Relaxed structures: Si0.6875Ge0.3125/Si0.15625Ge0.84375 on Si(110)

Each layer is strained to the substrate's lattice, and an alloy is one quasirandom cell.

A superlattice of the two layers (Ge74Si54), relaxed in r2SCAN:
128
Lattice="7.682 0 0 0 10.864 0 0 0 31.7623" pbc="T T T"
Si 1.942 4.054 0.941
Si 5.738 4.054 1.008
Ge 0 5.411 1.018
Si 3.84 5.393 0.963
Si 1.916 9.529 1.022
Si 5.766 9.529 1.004
Si 0.004 10.86 0.988
Si 3.837 10.855 1.017
Si 3.86 1.321 2.946
Si 7.662 1.34 2.9
Ge 1.922 2.704 2.911
Si 5.759 2.68 2.903
Si 0.006 6.817 2.948
Ge 3.836 6.812 2.874
Si 1.897 8.176 2.932
Si 5.785 8.171 2.924
Ge 5.803 4.062 4.845
Si 1.885 4.086 4.859
Ge 3.822 5.432 4.864
Si 0.022 5.484 4.876
Si 1.936 9.479 4.881
Si 5.746 9.47 4.879
Si 3.845 10.822 4.856
Ge 7.678 10.86 4.877
Ge 3.837 1.295 6.828
Ge 1.895 2.735 6.824
Si 0.002 6.811 6.818
Si 1.9 8.177 6.841
Si 5.784 8.172 6.836
Si 0.005 1.321 6.861
Ge 5.786 2.71 6.856
Ge 3.842 6.804 6.862
Si 1.936 4.083 8.784
Si 5.746 4.064 8.807
Si 3.844 5.409 8.789
Ge 7.68 5.456 8.795
Si 1.908 9.502 8.786
Si 5.776 9.498 8.783
Si 3.841 10.824 8.804
Si 0.002 10.857 8.787
Si 3.861 1.314 10.725
Si 7.663 1.339 10.704
Ge 1.922 2.706 10.729
Si 5.761 2.682 10.697
Ge 3.838 6.811 10.709
Si 1.896 8.177 10.721
Si 5.787 8.171 10.725
Si 0.005 6.82 10.756
Ge 5.805 4.058 12.641
Si 3.846 10.826 12.647
Si 1.882 4.084 12.678
Ge 3.823 5.424 12.696
Si 0.021 5.475 12.676
Si 1.934 9.485 12.666
Si 5.748 9.475 12.674
Ge 7.677 10.863 12.685
Ge 3.836 1.332 14.595
Ge 1.886 2.735 14.635
Ge 5.795 2.712 14.648
Si 0.003 6.79 14.629
Si 1.892 8.16 14.606
Si 5.791 8.155 14.615
Si 0.004 1.321 14.675
Ge 3.84 6.813 14.685
Si 0.006 0.029 16.617
Ge 3.836 0.004 16.614
Ge 1.914 4.11 16.641
Ge 5.768 4.115 16.624
Si 0.002 5.492 16.593
Si 3.839 5.463 16.642
Ge 1.884 9.483 16.588
Ge 5.799 9.486 16.598
Ge 0.008 1.33 18.613
Ge 3.835 1.351 18.628
Ge 5.769 2.75 18.629
Ge 0.005 6.738 18.622
Ge 3.835 6.746 18.637
Ge 1.914 8.167 18.624
Ge 5.767 8.159 18.637
Ge 1.913 2.776 18.678
Ge 0.003 0.036 20.667
Ge 3.837 0.036 20.663
Si 1.916 4.029 20.707
Ge 5.764 4.046 20.669
Ge 0.03 5.426 20.668
Ge 3.81 5.426 20.681
Ge 1.919 9.481 20.657
Ge 5.762 9.487 20.665
Ge 0.031 1.35 22.713
Ge 3.809 1.376 22.686
Ge 5.766 2.743 22.702
Si 1.913 2.762 22.679
Ge 0.002 6.746 22.706
Ge 3.838 6.753 22.716
Ge 1.916 8.169 22.693
Ge 5.764 8.166 22.692
Si 0.008 0.034 24.7
Ge 3.832 0.04 24.706
Ge 1.92 4.077 24.68
Ge 5.76 4.103 24.708
Si 0.006 5.446 24.696
Si 3.834 5.447 24.697
Ge 1.894 9.51 24.707
Ge 5.787 9.521 24.704
Ge 0.007 1.33 26.693
Ge 3.834 1.357 26.733
Ge 5.768 2.748 26.719
Ge 1.913 2.774 26.743
Ge 0.007 6.734 26.695
Ge 3.833 6.744 26.686
Ge 1.915 8.165 26.718
Ge 5.765 8.158 26.718
Ge 0.003 0.029 28.741
Ge 0.031 5.434 28.748
Ge 3.809 5.433 28.732
Ge 3.836 0.03 28.756
Si 1.918 4.031 28.772
Ge 5.762 4.049 28.757
Ge 1.921 9.472 28.756
Ge 5.759 9.481 28.752
Ge 0.031 1.349 30.782
Ge 3.809 1.337 30.803
Ge 5.758 2.74 30.793
Si 1.923 2.759 30.75
Ge 3.84 6.745 30.773
Ge 0.001 6.771 30.772
Ge 1.926 8.186 30.813
Ge 5.755 8.182 30.796
